Relaxed structures: P-3m1 SrZn2As2(10-11) on Cmcm SnSe(010)

2 cells of SrZn2As2(10-11) on 4 of SnSe(010), with [1-210] along [100]; the film is strained by +4.3% and +1.3% in the plane and −1.1% along its normal. The learned potential PET-MAD placed the film on the substrate, for up to three pairs of terminations. DFT then relaxed up to 6 Å on each side of the interface, with the rest of the substrate held and the rest of the film rigid, and the same atoms of each slab alone.

The interface (28 As, 32 Se, 32 Sn, 14 Sr and 28 Zn atoms), relaxed in r2SCAN+rVV10:
134
Lattice="0 4.2553 0 -16.9136 0 0 0 0 57.6" pbc="T T F"
Sn -15.993 4.089 7.112
Sn -11.764 4.089 7.112
Sn -7.536 4.089 7.112
Sn -3.308 4.089 7.112
Se -13.722 2.057 7.358
Se -9.493 2.057 7.358
Se -5.265 2.057 7.358
Se -1.036 2.057 7.358
Se -15.841 4.179 9.813
Se -11.612 4.179 9.813
Se -7.384 4.179 9.813
Se -3.156 4.179 9.813
Sn -13.894 1.94 10.06
Sn -9.666 1.94 10.06
Sn -5.438 1.94 10.06
Sn -1.209 1.94 10.06
Sn -15.857 2.128 13.049
Sn -11.628 2.128 13.049
Sn -7.4 2.128 13.049
Sn -3.171 2.128 13.049
Se -13.742 0 13.295
Se -9.514 0 13.295
Se -5.285 0 13.295
Se -1.057 0 13.295
Se -15.857 2.128 15.755
Se -11.628 2.128 15.755
Se -7.4 2.128 15.755
Se -3.171 2.128 15.755
Sn -13.742 0 16.001
Sn -9.514 0 16.001
Sn -5.285 0 16.001
Sn -1.057 0 16.001
Sn -15.857 0 18.917
Sn -11.628 0 18.917
Sn -7.4 0 18.917
Sn -3.171 0 18.917
Se -13.742 2.128 19.164
Se -9.514 2.128 19.164
Se -5.285 2.128 19.164
Se -1.057 2.128 19.164
Se -15.857 0 21.623
Se -11.628 0 21.623
Se -7.4 0 21.623
Se -3.171 0 21.623
Sn -13.742 2.128 21.869
Sn -9.514 2.128 21.869
Sn -5.285 2.128 21.869
Sn -1.057 2.128 21.869
Sn -15.834 2.581 24.798
Sn -11.669 2.604 24.81
Sn -7.456 2.582 24.815
Se -9.523 0.183 24.912
Se -13.736 0.19 24.956
Sn -3.23 2.57 24.972
Se -1.083 0.192 25.063
Se -5.332 0.196 25.213
Se -15.828 2.335 27.541
Se -7.463 2.319 27.647
Sn -9.581 0.279 27.726
Sn -0.98 0.458 27.749
Se -11.648 2.311 27.687
Se -3.181 2.299 27.743
Sn -13.802 0.306 27.81
Sn -5.434 0.429 27.924
Zn -7.887 2.218 30.35
Sr -3.125 4.213 30.606
Zn -16.436 4.238 30.663
As -9.158 0.079 30.766
Sr -11.523 2.193 30.836
As -0.728 2.114 30.877
As -13.979 0.042 30.991
As -5.518 2.129 31.056
Zn -6.621 0.02 31.92
Zn -15.102 2.147 31.913
Zn -9.689 0.047 33.258
Zn -1.271 2.129 33.303
As -2.486 0 33.93
As -10.934 2.164 33.932
Sr -13.331 0.032 34.123
Sr -4.856 2.135 34.109
As -7.309 0.027 34.32
As -15.732 2.167 34.332
Zn -0.087 0.043 35.033
Zn -8.544 2.17 35.033
Zn -11.415 2.121 36.418
Zn -2.959 4.249 36.418
As -4.185 2.127 37.159
As -12.642 4.255 37.159
Sr -6.6 0.015 37.331
Sr -15.057 2.142 37.331
As -0.559 0.036 37.507
As -9.016 2.163 37.507
Zn -10.247 0.043 38.249
Zn -1.79 2.17 38.249
Zn -4.662 2.121 39.633
Zn -13.119 4.249 39.633
As -14.345 2.127 40.374
As -5.888 4.255 40.374
Sr -16.76 0.015 40.547
Sr -8.303 2.142 40.547
As -10.719 0.036 40.722
As -2.262 2.163 40.722
Zn -3.494 0.043 41.464
Zn -11.95 2.17 41.464
Zn -14.822 2.121 42.849
Zn -6.365 4.249 42.849
As -7.592 2.127 43.59
As -16.048 4.255 43.59
Sr -10.007 0.015 43.762
Sr -1.55 2.142 43.762
As -3.965 0.036 43.938
As -12.422 2.163 43.938
Zn -13.653 0.043 44.679
Zn -5.197 2.17 44.679
Zn -8.068 2.121 46.064
Zn -16.525 4.249 46.064
As -9.322 0.001 46.764
As -0.865 2.129 46.764
Sr -3.278 0.012 46.969
Sr -11.735 2.14 46.969
As -14.145 0.017 47.166
As -5.688 2.145 47.166
Zn -6.95 0.013 47.879
Zn -15.407 2.14 47.879
Zn -10.013 0.009 49.151
Zn -1.556 2.137 49.151
As -2.663 0.007 50.083
As -11.12 2.134 50.083
Sr -13.514 0.011 50.216
Sr -5.057 2.138 50.216
As -7.43 0.014 50.368
As -15.887 2.142 50.368
Zn -0.24 0.014 50.474
Zn -8.697 2.142 50.474

The strained slab of P-3m1 SrZn2As2(10-11) alone (28 As, 14 Sr and 28 Zn atoms), relaxed in r2SCAN+rVV10:
70
Lattice="0 4.2553 0 -16.9136 0 0 0 0 33.6" pbc="T T F"
Zn -16.397 0.001 6.908
Zn -7.94 2.129 6.909
As -9.199 0.001 6.967
As -0.742 2.128 6.967
Sr -3.086 0.002 7.136
Sr -11.543 2.129 7.136
As -13.964 0.003 7.257
As -5.507 2.131 7.257
Zn -6.569 0.003 8.182
Zn -15.025 2.131 8.182
Zn -9.688 0.003 9.45
Zn -1.231 2.13 9.45
As -10.926 2.126 10.189
As -2.469 4.253 10.189
Sr -13.332 0.002 10.377
Sr -4.875 2.129 10.377
As -7.304 0.014 10.572
As -15.761 2.142 10.572
Zn -0.087 0.022 11.285
Zn -8.543 2.15 11.285
Zn -11.415 2.1 12.669
Zn -2.958 4.228 12.669
As -4.185 2.106 13.411
As -12.641 4.234 13.411
Sr -15.056 2.121 13.583
Sr -6.6 4.249 13.583
As -0.558 0.015 13.759
As -9.015 2.143 13.759
Zn -10.247 0.022 14.5
Zn -1.79 2.15 14.5
Zn -4.661 2.1 15.885
Zn -13.118 4.228 15.885
As -14.345 2.106 16.626
As -5.888 4.234 16.626
Sr -8.303 2.121 16.798
Sr -16.76 4.249 16.798
As -10.719 0.015 16.974
As -2.262 2.143 16.974
Zn -3.493 0.022 17.716
Zn -11.95 2.15 17.716
Zn -14.821 2.1 19.1
Zn -6.364 4.228 19.1
As -7.591 2.106 19.841
As -16.048 4.234 19.841
Sr -1.549 2.121 20.014
Sr -10.006 4.249 20.014
As -3.965 0.015 20.19
As -12.422 2.143 20.19
Zn -13.653 0.022 20.931
Zn -5.196 2.15 20.931
Zn -8.068 2.1 22.316
Zn -16.524 4.228 22.316
As -0.865 2.108 23.015
As -9.321 4.236 23.015
Sr -11.734 2.119 23.221
Sr -3.278 4.247 23.221
As -5.688 2.124 23.418
As -14.144 4.251 23.418
Zn -15.406 2.119 24.131
Zn -6.949 4.247 24.131
Zn -1.556 2.116 25.403
Zn -10.012 4.244 25.403
As -11.119 2.114 26.334
As -2.662 4.241 26.334
Sr -5.056 2.118 26.467
Sr -13.513 4.245 26.467
As -15.886 2.121 26.62
As -7.429 4.249 26.62
Zn -8.697 2.121 26.726
Zn -0.24 4.249 26.726
